Relaxed structures from a DFT study of Be on Ga's site at the As core of the 30° Shockley partial in GaAs (F-43m)

They can include metastable forms and reference structures, such as a clean host or a free molecule. Learned potentials proposed many of the starting structures, and made any amorphous part.

The defect in the dipole's cell (As288BeGa287), relaxed in r2SCAN:
576
Lattice="21.4436 -19.6645 0.9696 20.3312 19.6645 -0.8532 0 0 16.0337" pbc="T T T"
As 12.493 9.402 -0.361
Ga 28.723 10.231 -0.286
As 17.189 6.129 -0.185
As 24.149 6.123 -0.153
Ga 19.508 6.938 -0.153
Ga 26.455 6.939 -0.205
As 19.486 9.394 -0.166
As 26.426 9.391 -0.21
Ga 14.826 10.211 -0.234
Ga 21.802 10.207 -0.16
As 14.855 12.674 -0.207
Ga 24.117 13.48 -0.152
As 21.909 2.851 -0.072
Ga 17.244 3.674 -0.117
Ga 24.214 3.669 -0.098
As 21.806 12.663 -0.125
Ga 17.185 13.486 -0.135
As 24.143 15.934 -0.077
Ga 22.017 0.397 0.046
As 17.253 15.944 -0.048
Ga 19.585 16.778 -0.023
Ga 15.152 0.394 0.063
Ga 26.861 -2.859 0.238
Ga 12.979 -2.847 0.298
As 12.894 -0.393 0.28
As 29.296 -6.939 0.402
As 31.643 -3.586 0.395
Ga 10.732 -6.285 0.474
Ga 31.624 -6.07 0.495
As 10.765 -3.881 0.487
As 8.395 -7.001 0.596
Ga 6.109 -2.895 0.719
Ga 33.999 -2.809 0.86
As 6.165 -0.428 0.869
Ga 3.928 0.441 0.972
As 41.229 -0.422 1.099
Ga 38.939 0.413 1.162
As 4.229 2.885 1.204
As 34.164 -0.366 1.283
Ga 6.598 3.676 1.271
As 6.645 6.138 1.372
Ga 34.49 3.75 1.506
As 34.528 6.191 1.538
Ga 8.993 6.922 1.558
Ga 11.329 10.251 1.617
As 11.426 2.65 1.691
As 32.191 2.994 1.676
As 13.677 6.105 1.719
Ga 29.908 6.999 1.673
As 29.891 9.438 1.694
As 9.713 -0.559 1.788
Ga 13.683 3.634 1.792
As 27.621 6.135 1.79
Ga 16 6.93 1.803
As 15.995 9.393 1.782
As 22.961 9.391 1.84
Ga 18.319 10.207 1.835
Ga 25.271 10.208 1.802
As 25.269 12.66 1.833
As 18.425 2.855 1.909
As 25.38 2.855 1.91
Ga 20.736 3.668 1.92
Ga 27.678 3.679 1.85
As 20.676 6.123 1.86
Ga 22.988 6.936 1.851
As 18.338 12.667 1.872
Ga 20.658 13.486 1.889
As 23.215 -0.42 2.048
As 30.043 -0.409 1.954
Be 11.73 0.385 2.047
Ga 25.516 0.401 2.009
As 20.713 15.944 1.975
Ga 23.031 16.775 1.955
As 16.262 -0.411 2.114
Ga 18.557 0.404 2.071
As 18.733 -16.787 2.209
Ga 21.046 -15.957 2.175
As 21.041 -3.684 2.191
Ga 16.395 -2.861 2.218
Ga 23.353 -2.872 2.193
As 21.11 -13.501 2.253
Ga 16.499 -12.665 2.313
Ga 23.432 -12.685 2.263
As 16.502 -10.215 2.337
As 23.453 -10.228 2.291
Ga 18.812 -9.402 2.292
Ga 25.779 -9.416 2.334
As 18.788 -6.95 2.275
As 25.769 -6.958 2.308
Ga 21.101 -6.137 2.259
As 14.104 -3.692 2.306
As 28.052 -3.68 2.285
Ga 30.373 -2.823 2.322
Ga 14.153 -6.14 2.353
Ga 28.095 -6.138 2.379
Ga 9.568 -2.945 2.405
Ga 32.169 0.654 2.38
As 30.452 -10.263 2.484
Ga 11.876 -9.433 2.468
As 11.861 -6.993 2.497
As 32.793 -6.935 2.535
Ga 7.242 -6.184 2.614
As 7.268 -3.74 2.666
Ga 7.578 0.391 2.731
Ga 35.134 -6.152 2.755
As 35.191 -3.692 2.843
Ga 37.546 -2.89 2.934
As 2.84 -0.424 2.974
Ga 0.557 0.421 3.036
As 37.792 -0.435 3.148
Ga 35.508 0.368 3.249
As 7.81 2.818 3.261
As 35.618 2.857 3.462
Ga 10.2 3.557 3.569
As 10.17 6.053 3.588
Ga 33.379 6.993 3.563
As 12.494 9.402 3.647
Ga 31.084 3.848 3.691
As 31.05 6.262 3.681
Ga 12.49 6.923 3.693
Ga 28.736 10.23 3.718
As 14.912 2.843 3.834
As 28.841 2.861 3.843
As 17.182 6.119 3.823
Ga 26.462 6.949 3.799
As 19.486 9.392 3.841
As 26.431 9.401 3.796
Ga 14.823 10.216 3.773
Ga 21.804 10.209 3.847
As 14.846 12.682 3.804
As 21.913 2.853 3.933
Ga 17.232 3.661 3.891
Ga 24.215 3.67 3.908
As 24.156 6.125 3.853
Ga 19.502 6.934 3.855
As 21.817 12.668 3.881
Ga 17.177 13.487 3.878
Ga 24.132 13.49 3.853
As 24.188 15.949 3.927
Ga 22.053 0.401 4.043
Ga 28.912 0.379 3.979
As 17.235 15.945 3.972
Ga 19.564 16.775 3.991
As 12.639 -0.399 4.053
As 19.759 -0.417 4.063
As 26.626 -0.423 4.057
Ga 14.979 0.39 4.069
As 22.189 -16.781 4.174
Ga 17.579 -15.961 4.23
Ga 24.522 -15.954 4.183
As 17.572 -3.687 4.217
As 24.53 -3.692 4.221
Ga 19.872 -2.869 4.186
As 17.641 -13.502 4.301
As 24.59 -13.498 4.27
Ga 19.953 -12.682 4.265
Ga 26.925 -12.689 4.332
As 19.967 -10.225 4.294
Ga 22.285 -9.41 4.291
As 15.325 -6.957 4.34
As 22.267 -6.955 4.272
Ga 17.629 -6.137 4.281
Ga 24.588 -6.146 4.297
Ga 26.849 -2.868 4.254
Ga 12.929 -2.821 4.287
As 13.05 -10.237 4.439
As 26.954 -10.226 4.353
Ga 15.349 -9.405 4.353
As 29.3 -6.936 4.41
As 31.66 -3.584 4.4
Ga 29.29 -9.411 4.461
Ga 10.671 -6.126 4.486
Ga 31.63 -6.069 4.501
As 10.638 -3.653 4.494
As 8.386 -6.988 4.602
Ga 6.179 -2.893 4.715
As 6.435 -0.432 4.801
Ga 34.04 -2.846 4.853
Ga 4.109 0.416 4.933
Ga 32.254 0.649 4.864
As 41.157 -0.423 5.128
Ga 38.869 0.417 5.205
As 4.257 2.873 5.202
As 34.38 -0.432 5.279
Ga 6.612 3.67 5.254
As 6.653 6.133 5.366
Ga 34.511 3.754 5.485
As 34.536 6.195 5.547
As 32.228 2.975 5.64
Ga 8.997 6.916 5.551
Ga 11.329 10.251 5.623
As 11.384 2.777 5.707
As 13.674 6.109 5.731
Ga 29.902 7.008 5.71
As 29.889 9.444 5.714
Ga 13.716 3.641 5.806
Ga 27.669 3.684 5.829
As 27.616 6.14 5.798
Ga 16.003 6.931 5.81
As 15.995 9.393 5.788
As 22.958 9.387 5.847
Ga 18.321 10.206 5.841
Ga 25.267 10.198 5.811
As 25.258 12.648 5.847
As 30.241 -0.352 5.949
As 18.429 2.855 5.912
As 25.373 2.855 5.919
Ga 20.739 3.667 5.925
As 20.676 6.121 5.865
Ga 22.988 6.933 5.856
As 18.342 12.665 5.875
Ga 20.663 13.487 5.892
Ga 23.038 16.782 5.946
As 16.275 -0.418 6.04
Ga 18.569 0.404 6.033
Ga 25.479 0.4 6.048
As 20.721 15.944 5.972
As 23.189 -0.423 6.075
As 18.718 -16.785 6.222
Ga 21.036 -15.954 6.186
As 21.037 -3.686 6.205
Ga 16.4 -2.867 6.208
Ga 23.349 -2.874 6.205
Ga 11.655 0.359 6.201
As 21.105 -13.499 6.263
Ga 16.505 -12.662 6.32
Ga 23.427 -12.677 6.272
As 16.504 -10.213 6.35
As 23.453 -10.221 6.3
Ga 18.813 -9.402 6.304
Ga 25.782 -9.409 6.344
As 18.787 -6.95 6.289
As 25.777 -6.949 6.316
Ga 14.156 -6.144 6.34
Ga 21.099 -6.139 6.271
As 14.106 -3.693 6.268
As 28.075 -3.661 6.29
Ga 30.401 -2.786 6.32
Ga 11.877 -9.437 6.442
As 11.863 -6.998 6.435
Ga 28.107 -6.124 6.386
As 30.454 -10.267 6.489
As 32.79 -6.935 6.546
Ga 7.229 -6.208 6.631
Ga 9.528 -3.002 6.617
As 7.228 -3.77 6.712
Ga 35.129 -6.15 6.775
As 35.176 -3.689 6.879
As 2.881 -0.415 6.91
Ga 7.362 0.426 6.939
Ga 37.526 -2.878 6.955
Ga 0.59 0.422 6.991
As 9.533 -0.61 7.241
As 37.708 -0.417 7.204
Ga 35.411 0.444 7.339
As 7.764 2.849 7.288
As 35.601 2.902 7.483
Ga 10.159 3.593 7.627
As 10.157 6.076 7.605
Ga 33.372 6.998 7.569
Ga 31.086 3.73 7.677
As 31.07 6.182 7.679
Ga 12.489 6.928 7.705
As 12.494 9.405 7.655
Ga 28.722 10.227 7.73
As 14.943 2.849 7.848
As 28.813 2.885 7.841
As 17.191 6.131 7.831
Ga 26.455 6.937 7.811
As 26.425 9.389 7.806
Ga 14.827 10.212 7.781
As 14.855 12.675 7.809
Ga 28.998 0.439 7.914
As 21.908 2.85 7.944
Ga 17.253 3.677 7.897
Ga 24.213 3.668 7.918
As 24.148 6.122 7.863
Ga 19.51 6.939 7.863
As 19.486 9.394 7.85
Ga 21.802 10.207 7.856
As 21.805 12.663 7.891
Ga 17.186 13.487 7.881
Ga 24.116 13.479 7.863
As 24.14 15.934 7.939
As 26.697 -0.41 8.034
As 17.254 15.945 7.969
Ga 19.585 16.778 7.994
As 12.961 -0.454 8.141
As 19.712 -0.415 8.076
Ga 15.208 0.407 8.063
Ga 22.015 0.397 8.06
As 22.197 -16.782 8.172
Ga 17.58 -15.956 8.247
Ga 24.529 -15.957 8.18
As 17.555 -3.682 8.226
As 24.54 -3.684 8.227
Ga 19.86 -2.866 8.194
As 17.64 -13.498 8.313
As 24.593 -13.501 8.27
Ga 19.953 -12.68 8.277
Ga 26.93 -12.699 8.334
As 19.971 -10.224 8.304
Ga 22.288 -9.408 8.302
As 15.308 -6.95 8.349
As 22.273 -6.953 8.281
Ga 17.616 -6.135 8.29
Ga 24.594 -6.14 8.304
Ga 12.99 -2.911 8.299
Ga 26.861 -2.86 8.255
As 13.028 -10.217 8.448
As 26.955 -10.233 8.359
Ga 15.336 -9.402 8.36
As 29.296 -6.94 8.418
As 31.643 -3.587 8.412
Ga 29.289 -9.417 8.466
Ga 10.732 -6.299 8.486
Ga 31.624 -6.07 8.512
As 10.758 -3.892 8.49
As 8.393 -7.005 8.611
Ga 6.106 -2.899 8.733
Ga 33.999 -2.809 8.876
As 6.148 -0.426 8.873
Ga 3.911 0.442 8.982
As 41.229 -0.422 9.115
Ga 38.939 0.413 9.179
As 4.226 2.885 9.221
As 34.164 -0.366 9.3
Ga 6.592 3.683 9.284
As 6.641 6.142 9.388
Ga 34.49 3.75 9.523
As 34.527 6.192 9.556
Ga 8.989 6.924 9.575
Ga 11.33 10.251 9.634
As 11.428 2.807 9.704
As 32.191 2.994 9.693
As 13.687 6.128 9.737
Ga 29.908 6.998 9.69
As 29.891 9.437 9.711
As 9.587 -0.621 9.772
Ga 13.743 3.669 9.814
As 27.62 6.135 9.807
Ga 16.014 6.942 9.821
As 15.999 9.401 9.8
Ga 25.27 10.203 9.819
As 25.264 12.655 9.85
As 18.428 2.856 9.926
As 25.379 2.855 9.927
Ga 20.739 3.669 9.936
Ga 27.677 3.678 9.867
As 20.676 6.123 9.877
Ga 22.988 6.935 9.868
As 22.96 9.39 9.857
Ga 18.323 10.212 9.852
As 18.34 12.67 9.889
Ga 20.659 13.487 9.906
As 30.043 -0.409 9.971
Ga 25.513 0.401 10.026
As 20.712 15.945 9.992
Ga 23.03 16.776 9.972
As 16.271 -0.414 10.129
As 23.211 -0.42 10.065
Ga 11.772 0.393 10.09
Ga 18.568 0.405 10.085
As 18.733 -16.787 10.226
Ga 21.046 -15.957 10.192
As 21.04 -3.683 10.208
Ga 16.405 -2.866 10.234
Ga 23.352 -2.871 10.209
As 21.11 -13.501 10.27
Ga 16.499 -12.663 10.331
Ga 23.433 -12.685 10.279
As 23.453 -10.228 10.308
Ga 18.812 -9.402 10.309
As 25.769 -6.958 10.325
As 18.787 -6.95 10.292
Ga 21.1 -6.137 10.275
As 14.112 -3.699 10.324
As 28.052 -3.681 10.302
Ga 30.373 -2.823 10.338
As 16.501 -10.212 10.354
Ga 25.779 -9.416 10.351
Ga 14.155 -6.15 10.37
Ga 28.096 -6.139 10.396
Ga 9.563 -3.006 10.424
Ga 32.169 0.654 10.397
As 30.452 -10.262 10.502
Ga 11.876 -9.435 10.485
As 11.861 -6.994 10.514
As 32.793 -6.936 10.552
Ga 7.236 -6.197 10.63
As 7.254 -3.754 10.684
Ga 35.134 -6.152 10.772
Ga 7.503 0.413 10.762
As 35.191 -3.692 10.86
Ga 37.547 -2.89 10.951
As 2.84 -0.424 10.993
Ga 0.556 0.421 11.054
As 37.793 -0.435 11.165
Ga 35.508 0.367 11.266
As 7.803 2.826 11.28
As 35.618 2.857 11.479
Ga 10.183 3.577 11.642
As 10.166 6.066 11.614
Ga 33.379 6.994 11.58
Ga 31.084 3.848 11.708
As 31.05 6.263 11.698
Ga 12.493 6.926 11.719
As 12.494 9.403 11.666
Ga 28.737 10.228 11.736
As 17.186 6.124 11.842
Ga 26.462 6.949 11.817
As 26.431 9.401 11.813
Ga 14.825 10.218 11.792
As 14.846 12.683 11.821
As 14.923 2.852 11.864
As 28.84 2.861 11.859
Ga 17.246 3.667 11.911
Ga 24.216 3.669 11.926
As 24.157 6.125 11.87
Ga 19.506 6.936 11.874
As 19.488 9.394 11.858
Ga 21.805 10.21 11.865
As 21.817 12.668 11.899
Ga 17.178 13.488 11.895
Ga 24.132 13.489 11.872
As 24.186 15.948 11.945
Ga 28.912 0.379 11.996
As 21.913 2.853 11.951
As 17.236 15.946 11.989
Ga 19.564 16.776 12.009
As 19.755 -0.416 12.085
As 26.625 -0.423 12.073
Ga 15.05 0.405 12.106
Ga 22.051 0.401 12.061
As 22.189 -16.782 12.191
Ga 17.579 -15.961 12.247
Ga 24.521 -15.954 12.203
As 17.573 -3.687 12.237
As 24.53 -3.692 12.237
Ga 19.874 -2.868 12.203
As 12.728 -0.428 12.228
As 17.641 -13.501 12.318
As 24.589 -13.498 12.288
Ga 19.953 -12.682 12.282
As 19.967 -10.225 12.311
Ga 22.285 -9.41 12.308
As 22.266 -6.955 12.289
Ga 17.629 -6.138 12.298
Ga 24.588 -6.146 12.313
Ga 12.942 -2.874 12.321
Ga 26.848 -2.868 12.271
Ga 26.925 -12.689 12.353
As 26.954 -10.226 12.37
Ga 15.348 -9.402 12.372
As 15.323 -6.953 12.363
As 29.3 -6.937 12.427
As 31.66 -3.585 12.417
As 13.049 -10.236 12.457
Ga 29.29 -9.413 12.481
Ga 10.672 -6.13 12.506
Ga 31.63 -6.069 12.518
As 10.636 -3.653 12.522
As 8.385 -6.989 12.62
Ga 6.177 -2.899 12.738
As 6.427 -0.437 12.838
Ga 34.04 -2.846 12.87
Ga 32.254 0.649 12.881
Ga 4.103 0.416 12.957
As 41.159 -0.423 13.147
Ga 38.87 0.416 13.222
As 4.258 2.873 13.221
As 34.38 -0.432 13.296
Ga 6.612 3.67 13.288
As 6.653 6.134 13.386
Ga 34.511 3.755 13.501
As 34.536 6.195 13.564
Ga 8.997 6.916 13.586
Ga 11.329 10.251 13.643
As 11.385 2.777 13.747
As 32.228 2.975 13.657
Ga 29.903 7.009 13.728
As 29.89 9.445 13.732
Ga 13.718 3.641 13.839
Ga 27.669 3.684 13.846
As 13.674 6.109 13.752
As 27.616 6.14 13.816
Ga 16.003 6.931 13.83
As 15.995 9.393 13.806
Ga 25.268 10.199 13.829
As 18.431 2.856 13.935
As 25.373 2.855 13.937
Ga 20.741 3.668 13.944
As 20.677 6.122 13.884
Ga 22.989 6.934 13.873
As 22.959 9.387 13.865
Ga 18.321 10.206 13.859
As 25.259 12.649 13.865
As 18.343 12.665 13.893
Ga 20.663 13.487 13.91
As 30.241 -0.352 13.965
As 20.721 15.945 13.989
Ga 23.039 16.782 13.966
As 16.28 -0.418 14.091
As 23.188 -0.423 14.093
Ga 18.573 0.405 14.065
Ga 25.479 0.401 14.064
As 18.719 -16.785 14.239
Ga 21.036 -15.954 14.204
As 21.037 -3.686 14.223
Ga 16.401 -2.868 14.228
Ga 23.349 -2.874 14.222
As 21.105 -13.499 14.28
Ga 16.505 -12.662 14.337
Ga 23.428 -12.677 14.29
As 23.453 -10.221 14.316
Ga 18.813 -9.402 14.321
As 18.787 -6.95 14.307
As 25.777 -6.949 14.333
Ga 21.099 -6.139 14.288
As 14.107 -3.688 14.317
As 28.075 -3.661 14.306
Ga 30.401 -2.786 14.336
Ga 11.651 0.377 14.337
As 16.504 -10.213 14.367
Ga 25.782 -9.409 14.363
Ga 14.156 -6.14 14.37
Ga 28.107 -6.124 14.403
As 30.454 -10.267 14.51
Ga 11.876 -9.434 14.46
As 11.863 -6.994 14.457
As 32.79 -6.935 14.563
Ga 7.231 -6.207 14.65
As 7.232 -3.77 14.732
Ga 9.531 -2.992 14.656
Ga 35.129 -6.15 14.792
As 35.176 -3.689 14.896
As 2.884 -0.416 14.935
Ga 37.526 -2.878 14.972
Ga 0.593 0.421 15.011
Ga 7.37 0.432 14.972
As 37.708 -0.417 15.221
As 9.532 -0.607 15.294
As 7.779 2.852 15.31
Ga 35.411 0.444 15.355
As 35.601 2.902 15.499
As 10.159 6.06 15.629
Ga 33.372 6.999 15.586
Ga 10.191 3.569 15.709
Ga 31.086 3.73 15.694
As 31.07 6.182 15.696
Ga 12.484 6.925 15.73
Ga 28.998 0.44 15.93
As 14.938 2.845 15.874
As 28.813 2.885 15.857
As 19.716 -0.415 16.101
As 26.698 -0.41 16.05
As 22.198 -16.782 16.19
Ga 24.53 -15.957 16.2
As 17.555 -3.681 16.247
As 24.541 -3.684 16.244
Ga 19.859 -2.867 16.213
Ga 17.58 -15.956 16.263
As 17.641 -13.498 16.329
As 24.593 -13.501 16.287
Ga 19.953 -12.68 16.293
As 19.971 -10.224 16.32
Ga 22.288 -9.408 16.318
As 22.273 -6.953 16.297
Ga 17.617 -6.134 16.308
Ga 24.594 -6.14 16.32
Ga 26.931 -12.7 16.355
As 26.955 -10.233 16.376
Ga 15.337 -9.403 16.379
As 15.309 -6.952 16.371
As 13.028 -10.217 16.465
Ga 29.289 -9.415 16.486
